Relaxed structures from a DFT study of interstitial Cr in GaAlAs2 (P-4m2)

They can include metastable forms and reference structures, such as a clean host or a free molecule. Learned potentials proposed many of the starting structures, and made any amorphous part.

A periodic cell (Al12As24CrGa12, charge +4, atomic moments summing to 2.1 μB), relaxed in r2SCAN:
49
Lattice="-4.0142 -8.0284 -5.6691 4.0142 -8.0284 5.6691 -8.0284 4.0142 5.6691" pbc="T T T"
Al -2.015 -10.016 -2.838
Al -6.097 -6.033 -2.764
Al -1.995 -6.026 -2.697
As -2.046 -12.034 -1.454
As -2.005 -8.055 -1.39
As -5.999 -8.047 -1.421
As -5.959 -4.005 -1.425
As -2.007 -3.995 -1.385
Ga -0.119 -11.923 -0.012
Ga -4.014 -8.026 0.003
Ga -0.012 -8.001 0.019
Ga -7.912 -4.12 -0.003
Ga -3.99 -4.029 0.038
Ga -0.005 -4.027 0.016
Ga -0.122 -0.103 0.005
As 0 -14.037 1.412
As -3.984 -10.038 1.404
As 0 -10.001 1.446
As -8.035 -6.071 1.43
As -3.994 -6.045 1.433
As -0.002 -6.013 1.427
As -8.058 -2.012 1.412
As -4.016 -2.008 1.418
As -0.009 -2.034 1.445
Al -6.015 -10.026 2.701
Al 2.001 -10.053 2.847
Al -2.011 -10.027 2.838
Al -1.992 -6.007 2.835
Al -6.011 -5.93 2.767
Al -2.019 -2.022 2.844
Al -5.934 -2.014 2.888
As -1.973 -8.019 4.237
As 1.977 -8.02 4.218
As -2.014 -4.017 4.247
As -6.006 -12.061 4.251
As -6.013 -8.006 4.274
As -6.047 -4.024 4.278
As -6.041 0.006 4.265
Cr -6.061 -10.052 5.631
Ga -4.001 -4.004 5.644
Ga -0.021 -4.005 5.647
Ga -3.998 -0.018 5.636
Ga 0.005 -8.044 5.673
Ga -3.898 -7.929 5.674
As -4.022 -5.974 7.116
As 0.03 -6.008 7.058
As -4.037 -2.006 7.073
Al -1.98 -6.115 8.428
Al -6.03 -2 8.484

A periodic cell (Al12As24CrGa12, charge +4, atomic moments summing to 3.3 μB), relaxed in r2SCAN:
49
Lattice="-4.0142 -8.0284 -5.6691 4.0142 -8.0284 5.6691 -8.0284 4.0142 5.6691" pbc="T T T"
Al -6.108 -6.007 -2.822
Al -2.012 -6.005 -2.743
As -2.03 -12.017 -1.436
As -6.008 -8.017 -1.438
As -1.992 -8.028 -1.394
As -5.97 -3.99 -1.436
As -1.991 -3.982 -1.394
Ga -0.081 -11.908 -0.018
Ga -4.015 -8.006 -0.029
Ga -7.95 -4.093 -0.044
Ga -3.991 -4.003 -0.001
Ga -0.077 -0.081 -0.011
As -0.015 -14.025 1.441
As -3.997 -10.009 1.4
As -8.036 -6.042 1.412
As -3.997 -6.016 1.418
As 0.006 -6.001 1.434
As -8.006 -1.988 1.433
As -4.005 -1.989 1.408
As 0.008 -2.022 1.439
As 0 -9.986 1.455
Al -6.024 -10.009 2.715
Al -2.019 -10.004 2.822
Al 2.003 -10.018 2.843
Al -10.031 -5.991 2.82
Al -1.996 -5.992 2.817
Al -6.017 -5.919 2.752
Al -2.01 -1.996 2.81
Al -5.949 -1.999 2.852
As -6.012 -12.057 4.228
As -6.024 -7.968 4.238
As -1.989 -8.002 4.237
As 1.988 -7.997 4.24
As -2.014 -3.989 4.237
As -6.028 0.017 4.248
As -6.036 -4.003 4.262
Cr -6.037 -10.017 5.646
Ga -3.943 -7.914 5.648
Ga -4.006 -3.983 5.626
Ga -0.02 -3.975 5.63
Ga -4.003 -0.002 5.622
Ga -0.003 -8.014 5.655
Ga -8.023 -3.98 5.673
Ga -8.014 -0.003 5.664
As -4.041 -5.959 7.097
As -0.01 -5.983 7.057
As -4.033 -1.991 7.066
Al -2.016 -6.084 8.422
Al -6.016 -1.981 8.482

A periodic cell (Al12As24CrGa12, charge +2, atomic moments summing to 3.3 μB), relaxed in r2SCAN:
49
Lattice="-4.0142 -8.0284 -5.6691 4.0142 -8.0284 5.6691 -8.0284 4.0142 5.6691" pbc="T T T"
Al -2.006 -10.043 -2.83
Al -6.077 -6.049 -2.802
Al -2.004 -6.041 -2.748
As -2.018 -12.063 -1.446
As -6.01 -8.062 -1.43
As -2.001 -8.065 -1.406
As -5.994 -4.021 -1.438
As -1.999 -4.016 -1.403
Ga -0.054 -12.001 -0.01
Ga -4.014 -8.049 -0.01
Ga -0.004 -8.041 0.009
Ga -7.979 -4.094 -0.029
Ga -4.003 -4.034 0.002
Ga -0.002 -4.038 0.016
Ga -0.048 -0.082 -0.016
As -4.001 -10.057 1.402
As 0.005 -10.043 1.436
As -8.047 -6.066 1.412
As -3.991 -6.049 1.403
As 0.005 -6.043 1.424
As -4.013 -2.03 1.412
As 0.003 -2.035 1.438
As -0.016 -14.07 1.468
As -8.016 -2.032 1.454
Al -6.024 -10.055 2.734
Al -6.012 -5.962 2.741
Al 2.008 -10.065 2.841
Al -2.012 -10.049 2.822
Al -1.998 -6.032 2.827
Al -2.014 -2.03 2.827
Al -5.969 -2.028 2.864
As -6.022 -12.115 4.203
As -6.034 -7.991 4.2
As -1.986 -8.049 4.225
As 1.994 -8.044 4.226
As -2.006 -4.032 4.23
As -6.033 -4.048 4.257
As -6.036 -0.006 4.255
Cr -6.034 -10.05 5.603
Ga -3.969 -8.003 5.632
Ga -4.001 -4.039 5.639
Ga -0.007 -4.023 5.64
Ga -4.003 -0.027 5.638
Ga 0.004 -8.062 5.662
As -4.034 -6.032 7.081
As 0.016 -6.032 7.051
As -4.033 -2.034 7.062
Al -1.997 -6.116 8.41
Al -6.019 -2.025 8.491

A periodic cell (Al12As24CrGa12, atomic moments summing to 3.3 μB), relaxed in r2SCAN:
49
Lattice="-4.0142 -8.0284 -5.6691 4.0142 -8.0284 5.6691 -8.0284 4.0142 5.6691" pbc="T T T"
As -4.122 -6.214 -4.074
Al -1.99 -10.059 -2.797
Al -2.041 -6.069 -2.765
Al -6.124 -6.03 -2.765
As -1.937 -12.063 -1.399
As -1.989 -8.062 -1.38
As -6.052 -8.04 -1.387
As -6.014 -3.995 -1.424
As -1.991 -4.021 -1.431
Ga -3.969 -12.054 -0.031
Ga -4.022 -8.025 0.012
Ga 0.006 -8.036 0.038
Ga -8.019 -4.021 -0.012
Ga -3.987 -4 -0.014
Ga 0.007 -4.05 0.02
Ga -0.047 -0.1 0.068
As -3.974 -10.058 1.382
As 0.012 -10.022 1.441
As -8.054 -6.011 1.406
As -3.998 -5.995 1.398
As 0.021 -6.037 1.442
As -8.044 -1.991 1.432
As -4.01 -2.004 1.418
As 0.015 -2.076 1.46
Al -5.98 -10.005 2.735
Al -1.997 -10.027 2.825
Al -2.002 -6.016 2.828
Al -6.023 -5.917 2.758
Al -6.002 -1.972 2.847
Al -2.009 -2 2.846
As -5.884 -7.943 4.028
As -6.039 -12.034 4.215
As -1.969 -8.027 4.229
As -6.04 -3.981 4.241
As -1.991 -4.016 4.238
As -6.028 0.028 4.246
As 2.022 -8.049 4.26
Ga -3.974 -7.989 5.612
Ga -4.008 -4.006 5.641
Cr -6.253 -9.859 5.661
Ga -7.942 -8.016 5.729
Ga 0.017 -8.035 5.674
Ga -4.029 -0.017 5.695
As -4.036 -6.008 7.062
As -0.025 -6.019 7.077
As -4.026 -2.031 7.086
Al -6.018 -6.03 8.506
Al -2.036 -6.027 8.467
Al -5.998 -2.019 8.532

A periodic cell (Al12As24CrGa12, charge -2, atomic moments summing to 2.4 μB), relaxed in r2SCAN:
49
Lattice="-4.0142 -8.0284 -5.6691 4.0142 -8.0284 5.6691 -8.0284 4.0142 5.6691" pbc="T T T"
As -4.128 -6.025 -3.922
Al -2.016 -10.028 -2.816
Al -6.154 -6.02 -2.723
Al -2.061 -6.007 -2.695
As -1.989 -12.045 -1.423
As -6.063 -8.052 -1.379
As -1.972 -8.045 -1.383
As -6.025 -3.986 -1.393
As -1.958 -3.963 -1.393
Ga -3.994 -12.048 -0.007
Ga -4.004 -8.024 0.004
Ga -8.024 -4.029 0.012
Ga -3.979 -3.996 -0.018
Ga 0.028 -8.055 0.052
Ga 0.026 -3.97 0.056
As 0.027 -10.098 1.392
As -3.985 -10.042 1.385
As -8.059 -6.03 1.413
As -4.007 -5.997 1.393
As 0.016 -6.014 1.422
As -8.109 -1.982 1.429
As -4.032 -2.004 1.414
As 0.014 -1.939 1.409
Al -1.979 -10.059 2.802
Al -5.975 -10.047 2.793
Al -6.026 -5.972 2.784
Al -2.002 -6.021 2.822
Al -6.044 -1.997 2.831
Al -2.002 -1.984 2.817
Al 2.014 -6.034 2.862
As -5.909 -12.104 4.11
As -5.903 -7.974 4.084
As 2.035 -8.057 4.233
As -1.96 -8.049 4.206
As -6.029 -4.005 4.228
As -1.996 -4.004 4.22
As -6.028 -0.004 4.246
Ga -3.972 -8.007 5.61
Ga -7.988 -11.934 5.67
Cr -6.293 -10.03 5.696
Ga -7.988 -8.144 5.675
Ga 0.044 -8.046 5.652
Ga -4 -3.999 5.652
Ga -4.035 -0.039 5.715
As -4.023 -6.022 7.035
As -0.021 -6.044 7.059
As -4.021 -2.036 7.107
Al -2.03 -6.068 8.457
Al -6.011 -6.026 8.481

A periodic cell (Al12As24CrGa12, charge -2, atomic moments summing to 3.2 μB), relaxed in r2SCAN:
49
Lattice="-4.0142 -8.0284 -5.6691 4.0142 -8.0284 5.6691 -8.0284 4.0142 5.6691" pbc="T T T"
Ga -3.954 -8.064 -5.556
Al -1.988 -10.036 -2.802
Al -2.064 -6 -2.766
Al -6.179 -6.029 -2.73
As -1.956 -12.046 -1.401
As -6.049 -8.05 -1.383
As -1.972 -8.018 -1.409
As -6.027 -3.989 -1.4
As -1.969 -3.977 -1.41
Ga -3.984 -8.01 0.008
Ga 0.022 -8.018 0.045
Ga -8.02 -4.022 0.016
Ga -3.989 -4.004 -0.018
Ga 0.058 -12.035 0.082
Ga -8.033 -8.06 0.058
As -3.962 -10.043 1.355
As 0.032 -10.018 1.434
As -8.05 -6.022 1.405
As -4.002 -5.983 1.391
As 0.03 -6.012 1.441
As -8.109 -1.975 1.396
As -4.042 -2.022 1.412
As 0.01 -2.045 1.463
As -0.161 -14.035 1.674
Al -5.947 -10.046 2.741
Al -1.991 -10.045 2.814
Al -6.018 -5.961 2.779
Al -2.002 -6.018 2.825
Al -6.056 -2.008 2.83
Al -2.025 -1.998 2.837
Al 2.038 -6.046 2.883
As -5.899 -12.087 4.087
As -5.914 -7.987 4.078
As -1.96 -8.037 4.204
As -6.03 -4.003 4.235
As -2.009 -4.013 4.235
As -6.015 -0.002 4.233
As 2.073 -8.047 4.296
Cr -6.445 -10.068 5.583
Ga -3.969 -7.991 5.615
Ga 0.024 -4.029 5.649
Ga 0.047 -8.055 5.662
Ga -4.012 -4.011 5.669
Ga -7.997 0 5.697
As -4.029 -6.008 7.043
As -0.03 -6.043 7.045
As -4.018 -2.047 7.102
Al -2.03 -6.063 8.45
Al -5.988 -5.992 8.509

A periodic cell (Al12As24CrGa12, charge -1, atomic moments summing to 2.9 μB), relaxed in r2SCAN:
49
Lattice="-4.0142 -8.0284 -5.6691 4.0142 -8.0284 5.6691 -8.0284 4.0142 5.6691" pbc="T T T"
Al -1.988 -10.064 -2.795
Al -2.043 -6.062 -2.769
Al -6.132 -6.018 -2.769
As -1.944 -12.067 -1.395
As -1.983 -8.058 -1.386
As -6.061 -8.038 -1.394
As -6.014 -3.997 -1.422
As -1.991 -4.015 -1.434
Ga -3.971 -12.054 -0.023
Ga -4.02 -8.026 0.008
Ga 0.022 -8.039 0.042
Ga -7.997 -4.038 0.021
Ga -3.984 -4 -0.015
Ga 0.002 -4.038 0.023
Ga 0 -0.066 0.076
As -3.987 -10.061 1.377
As 0.008 -10.036 1.434
As -8.055 -6.037 1.407
As -4.003 -5.991 1.386
As 0.011 -6.032 1.439
As -8.049 -2.003 1.427
As -4.017 -2.004 1.411
As 0.018 -2.061 1.456
As -0.116 -14.194 1.596
Al -5.987 -10.019 2.75
Al -2.005 -10.037 2.819
Al -2.013 -6.015 2.829
Al -6.022 -5.914 2.757
Al -6.012 -1.982 2.844
Al -2.012 -1.999 2.838
Al 2.024 -6.032 2.86
As -5.896 -7.941 4.01
As -6.007 -12.036 4.208
As -1.985 -8.03 4.229
As -6.023 -3.982 4.242
As -1.992 -4.011 4.234
As -6.033 0.025 4.241
As 2.04 -8.044 4.265
Ga -4.01 -7.991 5.62
Cr -6.206 -9.861 5.685
Ga -7.941 -8.045 5.725
Ga 0.019 -8.034 5.67
Ga -3.994 -4.008 5.661
Ga -4.037 -0.029 5.705
As -4.038 -6.013 7.054
As -0.035 -6.02 7.072
As -4.029 -2.029 7.086
Al -6.016 -6.026 8.5
Al -2.043 -6.017 8.469

A periodic cell (Al12As24CrGa12, charge +1, atomic moments summing to 3.8 μB), relaxed in r2SCAN:
49
Lattice="-4.0142 -8.0284 -5.6691 4.0142 -8.0284 5.6691 -8.0284 4.0142 5.6691" pbc="T T T"
Al -2.005 -10.047 -2.831
Al -6.1 -6.047 -2.79
Al -2.005 -6.038 -2.789
As -2.008 -12.065 -1.441
As -6.018 -8.063 -1.426
As -2.004 -8.053 -1.423
As -6.009 -4.021 -1.435
As -1.998 -4.021 -1.422
Ga -0.03 -12.03 -0.005
Ga -4.011 -8.05 -0.008
Ga -0.004 -8.042 0.002
Ga -7.999 -4.071 -0.013
Ga -4.003 -4.036 -0.008
Ga -0.002 -4.042 0.009
Ga -0.034 -0.055 -0.006
As -3.999 -10.059 1.399
As 0.008 -10.047 1.419
As -8.043 -6.055 1.412
As -3.998 -6.043 1.402
As 0.003 -6.045 1.42
As -4.002 -2.03 1.404
As 0.011 -2.033 1.423
As -0.064 -14.071 1.475
As -7.974 -2.029 1.456
Al -6.021 -10.054 2.758
Al -2.006 -10.053 2.818
Al 2.007 -10.057 2.833
Al -6.015 -5.967 2.769
Al -2.002 -6.036 2.827
Al -2.003 -2.028 2.823
Al -5.952 -2.025 2.874
As -6.022 -12.116 4.172
As -1.994 -8.051 4.222
As -6.024 -7.99 4.167
As 2.001 -8.045 4.226
As -2.006 -4.033 4.228
As -6.025 -4.037 4.254
As -6.026 -0.015 4.254
Ga -3.981 -8.024 5.643
Ga -0.002 -4.026 5.644
Cr -6.043 -10.052 5.65
Ga 0.003 -8.057 5.657
Ga -4.001 -4.04 5.651
Ga -4.008 -0.027 5.658
As -4.033 -6.042 7.072
As -0.003 -6.038 7.054
As -4.031 -2.035 7.065
Al -2.012 -6.108 8.438
Al -6.018 -2.025 8.493

A periodic cell (Al12As24CrGa12, charge +3, atomic moments summing to 2.7 μB), relaxed in r2SCAN:
49
Lattice="-4.0142 -8.0284 -5.6691 4.0142 -8.0284 5.6691 -8.0284 4.0142 5.6691" pbc="T T T"
Cr -4.026 -8.032 -2.867
Al -6.096 -5.939 -2.834
As -2.015 -12.075 -1.414
As -6.039 -8.028 -1.395
As -1.982 -8.033 -1.396
As -6.032 -3.993 -1.395
As -2.043 -3.983 -1.407
Ga -8.04 -3.996 0.006
Ga -4.036 -4.026 0.017
Ga -4.015 -8.034 0.102
As -0.003 -14.006 1.426
As -4.009 -10.06 1.436
As -7.988 -6.008 1.411
As -4.002 -6.011 1.442
As -0.002 -6.031 1.439
As -8.012 -2 1.417
As -4.028 -1.998 1.402
As 0.01 -2.049 1.414
As -0.009 -10.041 1.453
Al -6.023 -10.03 2.826
Al -9.967 -6.098 2.819
Al -6.003 -6.035 2.845
Al -2.076 -2.086 2.83
Al -6.017 -2.018 2.824
Al -9.973 -1.937 2.831
Al -2.02 -10.026 2.853
Al -2.007 -6.038 2.85
As -6.003 -12.039 4.234
As -5.989 -8.044 4.249
As 1.986 -8.029 4.238
As -5.993 -4.018 4.228
As -6.027 0.014 4.214
As -2.006 -8.031 4.254
As -2.002 -4.038 4.258
Ga -8.011 -7.902 5.573
Ga -8.038 -0.132 5.574
Ga -3.994 -8.017 5.676
Ga -0.01 -8.024 5.663
Ga -7.914 -4.027 5.701
Ga -4.007 -4.032 5.667
Ga -0.007 -4.008 5.671
Ga -4.125 -0.008 5.725
As -4.015 -6.021 7.084
As -0.016 -6.023 7.073
As -3.999 -2.026 7.076
Al -6 -6.012 8.488
Al -2.019 -6.003 8.479
Al -5.998 -2.017 8.486
Ga -4.014 -4.01 11.224

A periodic cell (Al12As24CrGa12, charge +2, atomic moments summing to 3.3 μB), relaxed in r2SCAN:
49
Lattice="-4.0142 -8.0284 -5.6691 4.0142 -8.0284 5.6691 -8.0284 4.0142 5.6691" pbc="T T T"
Al -5.992 -5.994 -2.832
Al -1.95 -9.925 -2.637
As -5.889 -8.034 -1.473
As -6.02 -4.024 -1.391
As -2.088 -4.017 -1.448
As -1.99 -12.041 -1.345
As -1.965 -7.933 -1.311
Ga -7.885 -8.035 -0.161
Ga -0.104 -4.014 -0.132
Ga -11.969 -4.019 0.036
Ga -8.048 -4.003 -0.011
Ga -4.022 -12.037 0.072
Ga -3.983 -8.018 0.087
Ga -4.043 -4.021 0.053
As 0.03 -14.056 1.442
As -8.051 -6.058 1.427
As -8.006 -2.011 1.425
As -4.017 -10.026 1.466
As -0.007 -10.021 1.469
As -4.001 -6.011 1.472
As 0.063 -5.967 1.487
As 0.096 -2.052 1.466
As -3.974 -2.02 1.454
Al -10.003 -2.01 2.829
Al -6 -2.04 2.824
Al -6.029 -9.995 2.865
Al -2.013 -10.031 2.886
Al -6.014 -6.049 2.877
Al -1.999 -5.989 2.908
Al -1.966 -2.066 2.857
Al 2.029 -6.135 3.041
As -6.022 -12.031 4.23
As -6.009 0.001 4.19
As -6.007 -8.025 4.287
As -1.978 -8.021 4.27
As -6.026 -4.018 4.25
As -2.002 -4.002 4.319
As 2.031 -8.126 4.363
Ga -7.98 -8.014 5.724
Ga -3.986 -8.021 5.679
Ga -0.011 -8.043 5.728
Ga -7.958 -4 5.731
Ga -4.045 -4.023 5.681
As -4.014 -6.018 7.104
As 0.027 -6.03 7.117
As -4.064 -1.969 7.111
Cr -5.998 -0.002 7.071
Al -6.013 -6.018 8.504
Al -1.996 -5.989 8.484

A periodic cell (Al24As48CrGa24, atomic moments summing to 3.3 μB), relaxed in r2SCAN:
97
Lattice="8.0284 0 -11.3381 4.0142 12.0426 -5.6691 8.0284 4.0142 11.3381" pbc="T T T"
As 10.032 8.058 -12.756
As 10.024 12.034 -12.752
As 14.075 11.995 -12.719
Ga 8.025 4.018 -11.332
Ga 12.042 8.035 -11.342
Ga 8.029 12.004 -11.339
Ga 12.038 12.038 -11.341
As 8.025 6.029 -9.915
As 12.036 6.027 -9.921
As 8.028 10.023 -9.9
As 12.045 10.038 -9.913
As 16.061 14.045 -9.914
As 7.935 1.861 -9.722
Al 10.026 6.008 -8.509
Al 10.04 10.013 -8.499
Al 14.052 10.03 -8.501
Al 14.054 14.046 -8.509
Al 10.017 1.955 -8.42
As 6.008 4.041 -7.074
As 10.032 4.009 -7.085
As 6.034 8.031 -7.098
As 10.047 8.011 -7.084
As 14.049 8.025 -7.091
As 6.018 12.042 -7.104
As 10.05 12.026 -7.092
As 14.052 12.045 -7.097
Ga 8.025 4.014 -5.668
Ga 12.042 4.008 -5.665
Ga 4.029 7.999 -5.689
Ga 8.038 8.022 -5.674
Ga 12.052 8.018 -5.659
Ga 8.055 12.006 -5.679
Ga 12.053 12.031 -5.667
Ga 16.056 12.05 -5.686
Ga 4.01 4.006 -5.647
Ga 20.021 15.983 -5.614
As 4.053 1.974 -4.271
As 8.035 2.007 -4.252
As 16.04 10.047 -4.261
As 16.054 14.055 -4.253
As 4.026 6.027 -4.247
As 8.037 6.023 -4.244
As 12.054 6.015 -4.234
As 4.029 9.978 -4.237
As 8.04 10.024 -4.24
As 12.051 10.033 -4.244
As 12.042 14.041 -4.242
Al 18.061 10.132 -2.9
Al 6.034 1.986 -2.837
Al 6.029 6.015 -2.832
Al 10.046 6.021 -2.829
Al 14.061 6.027 -2.816
Al 6.033 10.015 -2.828
Al 10.05 10.028 -2.832
Al 14.05 10.03 -2.822
Al 14.05 14.041 -2.831
Al 10.051 14.051 -2.818
Al 18.066 14.062 -2.847
As 2.144 4.109 -1.593
As 6.078 3.997 -1.434
As 10.052 4.011 -1.425
As 14.057 4.013 -1.411
As 6.024 8.018 -1.412
As 10.039 8.028 -1.416
As 14.046 8.033 -1.412
As 10.032 12.04 -1.421
As 14.051 12.04 -1.415
Ga 4.079 4.067 -0.055
Cr 1.764 2.206 -0.015
Ga 8.06 3.999 0.001
Ga 12.047 4.018 -0.001
Ga 8.035 8.017 0.003
Ga 12.048 8.038 0
Ga 8.047 12.012 0.029
Ga 12.043 12.04 -0.004
Ga 16.052 12.034 0.003
As 4.008 2.012 1.417
As 8.023 6.011 1.421
As 12.021 6.029 1.418
As 8.038 10.012 1.446
As 12.041 10.041 1.426
As 12.03 14.059 1.416
Al 6.018 6.021 2.826
Al 10.02 6.014 2.836
Al 10.041 10.021 2.847
Al 14.055 10.041 2.821
Al 10.032 14.046 2.84
Al 14.04 14.021 2.809
Al 13.951 6.03 2.906
As 6.016 4.02 4.245
As 10.032 4.007 4.247
As 10.04 12.039 4.243
As 10.042 8.018 4.258
Ga 8.027 4.023 5.662
Ga 8.027 8.032 5.661
As 8.028 6.03 7.091
Al 10.079 6.045 8.419

A periodic cell (Al24As48CrGa24, charge +2, atomic moments summing to 3.3 μB), relaxed in r2SCAN:
97
Lattice="8.0284 0 -11.3381 4.0142 12.0426 -5.6691 8.0284 4.0142 11.3381" pbc="T T T"
As 10.046 12.03 -12.761
As 10.03 8.024 -12.746
As 14.055 12.025 -12.734
Ga 12.053 8.038 -11.346
Ga 12.042 12.039 -11.324
As 7.993 2.01 -9.86
As 8.025 6.043 -9.898
As 12.043 6.041 -9.905
As 8.051 10.042 -9.932
As 12.041 10.03 -9.916
As 16.055 14.045 -9.91
Al 10.039 6.014 -8.496
Al 10.044 10.023 -8.502
Al 14.051 10.035 -8.508
Al 14.052 14.048 -8.497
Al 10.039 2.007 -8.405
As 6.028 4.042 -7.083
As 10.037 4.03 -7.062
As 6.023 8.041 -7.076
As 10.042 8.021 -7.093
As 14.04 8.031 -7.097
As 6.036 11.99 -7.121
As 10.063 12.04 -7.102
As 14.054 12.039 -7.095
Ga 8.043 8.015 -5.673
Ga 12.045 8.019 -5.669
Ga 8.103 11.966 -5.669
Ga 12.063 12.032 -5.666
Ga 16.055 12.05 -5.684
Ga 20.004 15.995 -5.672
Ga 8.025 4.011 -5.649
Ga 12.051 4.01 -5.647
As 4.034 2.007 -4.269
As 4.034 6.017 -4.259
As 12.04 10.027 -4.255
As 16.033 10.033 -4.265
As 12.047 14.043 -4.26
As 16.052 14.046 -4.252
As 8.034 2.002 -4.244
As 8.029 6.021 -4.244
As 12.039 6.02 -4.243
As 4.014 10.016 -4.231
As 8.034 10.007 -4.228
Al 18.056 10.126 -2.923
Al 6.027 2.004 -2.839
Al 6.029 6.027 -2.832
Al 10.035 6.02 -2.83
Al 14.043 6.02 -2.842
Al 6.024 10.036 -2.825
Al 10.051 10.026 -2.829
Al 14.037 10.046 -2.842
Al 10.098 14.043 -2.79
Al 14.049 14.049 -2.841
Al 18.049 14.044 -2.84
As 2.01 4.069 -1.469
As 6.045 4.009 -1.432
As 10.033 4.013 -1.424
As 14.026 4.015 -1.432
As 6.026 8.028 -1.423
As 10.026 8.025 -1.421
As 14.02 8.029 -1.435
As 10.031 12.029 -1.414
As 14.044 12.044 -1.428
Cr 1.965 2.019 -0.047
Ga 8.043 4.017 0.008
Ga 12.025 4.011 0.002
Ga 4.076 4.081 -0.008
Ga 8.027 8.026 0.003
Ga 12.019 8.036 0.002
Ga 15.984 8.117 -0.02
Ga 8.037 12.036 0.021
Ga 12.042 12.036 -0.005
Ga 16.04 12.048 -0.011
As 8.027 6.021 1.419
As 12.033 6.024 1.413
As 8.029 10.027 1.424
As 12.036 10.037 1.419
As 12.028 14.054 1.408
As 4.042 1.994 1.456
Al 6.033 6.027 2.835
Al 10.027 6.023 2.83
Al 10.031 10.03 2.831
Al 14.03 10.052 2.833
Al 10.031 14.04 2.833
Al 14.054 13.982 2.755
Al 13.968 6.035 2.891
As 6.011 4.021 4.247
As 10.037 4.014 4.235
As 10.03 8.026 4.243
As 10.033 12.036 4.24
Ga 8.03 4.008 5.644
Ga 12.037 4.013 5.647
Ga 8.018 8.032 5.647
Ga 12.032 8.034 5.652
Ga 12.028 12.043 5.655
As 8.004 6.018 7.065
Al 10.03 6.029 8.393

A periodic cell (Al24As48CrGa24, atomic moments summing to 3.2 μB), relaxed in r2SCAN:
97
Lattice="8.0284 0 -11.3381 4.0142 12.0426 -5.6691 8.0284 4.0142 11.3381" pbc="T T T"
Ga 11.999 11.975 -16.943
As 10.027 8.059 -12.75
As 10.019 12.027 -12.747
As 14.078 11.99 -12.717
Ga 8.02 8.022 -11.329
Ga 12.038 8.032 -11.341
Ga 8.027 12.004 -11.338
Ga 12.038 12.032 -11.341
As 8.023 6.009 -9.931
As 12.04 6.022 -9.921
As 8.025 10.024 -9.9
As 12.042 10.029 -9.913
As 16.066 14.039 -9.912
As 7.942 1.83 -9.704
Al 10.024 6 -8.518
Al 10.039 10.018 -8.498
Al 14.049 10.031 -8.5
Al 14.056 14.049 -8.508
Al 10.014 1.951 -8.417
As 6.008 4.04 -7.074
As 10.036 4.004 -7.086
As 6.031 8.036 -7.104
As 10.043 8.005 -7.094
As 14.049 8.024 -7.09
As 10.05 12.033 -7.097
As 14.05 12.043 -7.098
As 6.015 12.051 -7.09
Ga 8.024 4.01 -5.669
Ga 12.039 4.008 -5.661
Ga 4.032 8.003 -5.69
Ga 8.035 8.018 -5.678
Ga 12.046 8.016 -5.665
Ga 8.057 12.019 -5.664
Ga 12.051 12.037 -5.667
Ga 16.056 12.048 -5.681
Ga 4.012 4.013 -5.647
As 4.055 1.973 -4.279
As 8.041 1.998 -4.258
As 4.029 6.028 -4.261
As 12.044 10.029 -4.252
As 16.038 10.044 -4.262
As 16.055 14.049 -4.251
As 8.039 6.016 -4.25
As 12.057 6.011 -4.239
As 4.024 9.97 -4.234
As 8.033 10.017 -4.245
As 12.041 14.041 -4.247
Al 18.062 10.137 -2.897
Al 6.04 1.993 -2.844
Al 6.03 6.017 -2.841
Al 10.044 6.021 -2.833
Al 14.064 6.033 -2.816
Al 6.031 10.015 -2.826
Al 10.042 10.03 -2.834
Al 14.044 10.035 -2.828
Al 14.049 14.048 -2.832
Al 18.062 14.061 -2.838
As 2.194 4.11 -1.614
As 6.089 4.001 -1.441
As 10.06 4.011 -1.426
As 14.061 4.017 -1.413
As 6.021 8.011 -1.416
As 10.024 8.025 -1.42
As 14.035 8.039 -1.415
As 10.033 12.038 -1.421
As 14.051 12.043 -1.421
Ga 4.096 4.067 -0.051
Cr 1.752 2.242 -0.009
Ga 8.066 4.006 0.003
Ga 12.052 4.017 0.005
Ga 8.024 8.014 0.007
Ga 12.031 8.038 -0.001
Ga 16.056 8.015 -0.012
Ga 8.048 12.013 0.034
Ga 12.043 12.04 -0.002
As 4.006 2.016 1.426
As 8.022 6.008 1.426
As 12.01 6.026 1.418
As 8.039 10.008 1.443
As 12.038 10.037 1.425
As 12.035 14.055 1.415
Al 6.014 6.022 2.832
Al 10.019 6.019 2.844
Al 14.055 10.041 2.822
Al 14.038 14.044 2.821
Al 10.04 14.053 2.842
Al 6.032 2.012 2.851
Al 13.949 6.029 2.905
Al 10.043 10.028 2.851
As 6.013 4.019 4.249
As 10.033 4.008 4.25
As 10.041 12.043 4.245
As 10.043 8.023 4.259
Ga 8.027 4.024 5.667
Ga 8.029 8.032 5.666
As 8.033 6.028 7.091
Al 10.084 6.05 8.431
